Relaxed crystal structures

Ag2ZnSnTe3S (Cm), relaxed in r2SCAN+rVV10:
{"group": "Cm", "cell": {"a": 8.418, "b": 8.656, "c": 7.628, "beta": 123.26}, "sites": [["Ag", "4b", 0, 0.2216, 0], ["Zn", "2a", 0.4659, 0, 0.4602], ["Sn", "2a", 0.9992, 0, 0.4731], ["Te", "2a", 0.6027, 0, 0.2151], ["Te", "4b", 0.1098, 0.262, 0.721], ["S", "2a", 0.1317, 0, 0.2521]]}

Cs2ZnSnS4 (C2), relaxed in r2SCAN+rVV10:
{"group": "C2", "cell": {"a": 7.511, "b": 12.084, "c": 6.091, "beta": 113.95}, "sites": [["Zn", "2a", 0, 0, 0], ["Sn", "2b", 0, 0.0111, 0.5], ["Cs", "2a", 0, 0.3623, 0], ["Cs", "2b", 0, 0.6481, 0.5], ["S", "4c", 0.1917, 0.1114, 0.8569], ["S", "4c", 0.81, 0.8994, 0.6499]]}

Cs2SnS3 (C2/m), relaxed in r2SCAN+rVV10:
{"group": "C2/m", "cell": {"a": 14.172, "b": 7.244, "c": 10.157, "beta": 124.76}, "sites": [["Cs", "4i", 0.307, 0.5, 0.1848], ["Cs", "4i", 0.0808, 0.5, 0.3609], ["Sn", "4i", 0.1213, 0, 0.189], ["S", "4i", 0.3005, 0, 0.2274], ["S", "4i", 0.1138, 0, 0.4131], ["S", "4g", 0, 0.25, 0]]}

Cs2Sn2S3 (P63/mmc), relaxed in r2SCAN+rVV10:
{"group": "P6_3/mmc", "cell": {"a": 7.442, "c": 10.94}, "sites": [["Cs", "2a", 0, 0, 0], ["Cs", "2d", "1/3", "2/3", 0.75], ["Sn", "4f", "1/3", "2/3", 0.1101], ["S", "6h", 0.1745, 0.349, 0.25]]}

Cs2Sn2S3 (C2/c), relaxed in r2SCAN+rVV10:
{"group": "C2/c", "cell": {"a": 7.452, "b": 12.984, "c": 10.781, "beta": 95.39}, "sites": [["Cs", "4a", 0, 0, 0], ["Cs", "4e", 0, 0.3417, 0.25], ["Sn", "8f", 0.0494, 0.3261, 0.8914], ["S", "4e", 0, 0.8309, 0.25], ["S", "8f", 0.2331, 0.4049, 0.7264]]}

Cs2HgSnS4 (P2/c), relaxed in r2SCAN+rVV10:
{"group": "P2/n", "cell": {"a": 7.652, "b": 11.846, "c": 6.423, "beta": 114.37}, "sites": [["Hg", "2f", 0.75, 0.7042, 0.25], ["Sn", "2e", 0.75, 0.7581, 0.75], ["Cs", "2f", 0.75, 0.1037, 0.25], ["Cs", "2e", 0.75, 0.3862, 0.75], ["S", "4g", 0.939, 0.8548, 0.0939], ["S", "4g", 0.542, 0.6379, 0.8569]]}

Cs2V3Sn2Sb3 (R-3m), relaxed in r2SCAN+rVV10:
{"group": "R-3m", "cell": {"a": 5.532, "c": 31.822}, "sites": [["Cs", "6c", 0, 0, 0.1304], ["V", "9e", 0.5, 0, 0], ["Sb", "3a", 0, 0, 0], ["Sb", "6c", 0, 0, 0.404], ["Sn", "6c", 0, 0, 0.2605]]}

Cs2PdSn4 (Ccce), relaxed in r2SCAN+rVV10:
{"group": "Ccce", "origin": 1, "cell": {"a": 6.638, "b": 26.73, "c": 6.637}, "sites": [["Pd", "4a", 0, 0, 0], ["Sn", "16i", 0.3367, 0.049, 0.1632], ["Cs", "8f", 0, 0.1599, 0]]}

Cs2SnSeS2 (C2/m), relaxed in r2SCAN+rVV10:
{"group": "C2/m", "cell": {"a": 14.118, "b": 7.343, "c": 10.167, "beta": 123.28}, "sites": [["Cs", "4i", 0.3132, 0.5, 0.1856], ["Cs", "4i", 0.0842, 0.5, 0.372], ["Sn", "4i", 0.1241, 0, 0.1919], ["S", "4i", 0.3017, 0, 0.2244], ["S", "4i", 0.1159, 0, 0.4159], ["Se", "4g", 0, 0.2609, 0]]}

CsRbSnTeS2 (C2/m), relaxed in r2SCAN+rVV10:
{"group": "C2/m", "cell": {"a": 14.052, "b": 7.639, "c": 10.121, "beta": 123.41}, "sites": [["Cs", "4i", 0.3247, 0.5, 0.1877], ["Rb", "4i", 0.0867, 0.5, 0.3826], ["Sn", "4i", 0.1371, 0, 0.2066], ["S", "4i", 0.3145, 0, 0.2352], ["S", "4i", 0.1303, 0, 0.4329], ["Te", "4g", 0, 0.2697, 0]]}

Cs2SnSe2S (C2/m), relaxed in r2SCAN+rVV10:
{"group": "C2/m", "cell": {"a": 14.245, "b": 7.4, "c": 10.328, "beta": 123.64}, "sites": [["Cs", "4i", 0.3018, 0.5, 0.1718], ["Cs", "4i", 0.08, 0.5, 0.37], ["Sn", "4i", 0.1229, 0, 0.1915], ["S", "4i", 0.3001, 0, 0.2268], ["Se", "4i", 0.1115, 0, 0.4214], ["Se", "4g", 0, 0.2595, 0]]}

Cs2HgSnSe4 (P2/c), relaxed in r2SCAN+rVV10:
{"group": "P2/n", "cell": {"a": 7.79, "b": 12.31, "c": 6.666, "beta": 115.16}, "sites": [["Hg", "2f", 0.75, 0.7289, 0.25], ["Sn", "2e", 0.75, 0.7516, 0.75], ["Cs", "2f", 0.75, 0.1106, 0.25], ["Cs", "2e", 0.75, 0.3847, 0.75], ["Se", "4g", 0.9455, 0.8621, 0.0916], ["Se", "4g", 0.5393, 0.6317, 0.864]]}

Cs2HgSnSe4 (P-1), relaxed in r2SCAN+rVV10:
{"group": "P-1", "cell": {"a": 7.775, "b": 12.298, "c": 6.665, "alpha": 88.35, "beta": 114.72, "gamma": 89.3}, "sites": [["Hg", "2i", 0.735, 0.7288, 0.2317], ["Sn", "2i", 0.7361, 0.7518, 0.7297], ["Cs", "2i", 0.7495, 0.1095, 0.2519], ["Cs", "2i", 0.7651, 0.3844, 0.7536], ["Se", "2i", 0.9202, 0.8644, 0.0593], ["Se", "2i", 0.5301, 0.8608, 0.3808], ["Se", "2i", 0.5371, 0.6279, 0.8571], ["Se", "2i", 0.9582, 0.636, 0.6253]]}

Cs2HgSnSe4 (C2/c), relaxed in r2SCAN+rVV10:
{"group": "C2/c", "cell": {"a": 11.697, "b": 11.623, "c": 17.026, "beta": 101.05}, "sites": [["Cs", "8f", 0.4579, 0.1907, 0.1016], ["Cs", "8f", 0.219, 0.058, 0.6124], ["Hg", "8f", 0.4004, 0.1773, 0.8254], ["Sn", "8f", 0.1476, 0.068, 0.3418], ["Se", "4e", 0, 0.9351, 0.25], ["Se", "4e", 0, 0.4711, 0.25], ["Se", "8f", 0.2264, 0.4229, 0.0716], ["Se", "8f", 0.263, 0.184, 0.2599], ["Se", "8f", 0.4593, 0.3175, 0.5698]]}

Cs2HgSnSe4 (P42/mcm), relaxed in r2SCAN+rVV10:
{"group": "P4_2/mcm", "cell": {"a": 5.912, "c": 14.91}, "sites": [["Hg", "2b", 0, 0, 0.25], ["Sn", "2d", 0.5, 0.5, 0.25], ["Se", "8o", 0.262, 0.262, 0.1441], ["Cs", "4j", 0.2399, 0.2399, 0.5]]}
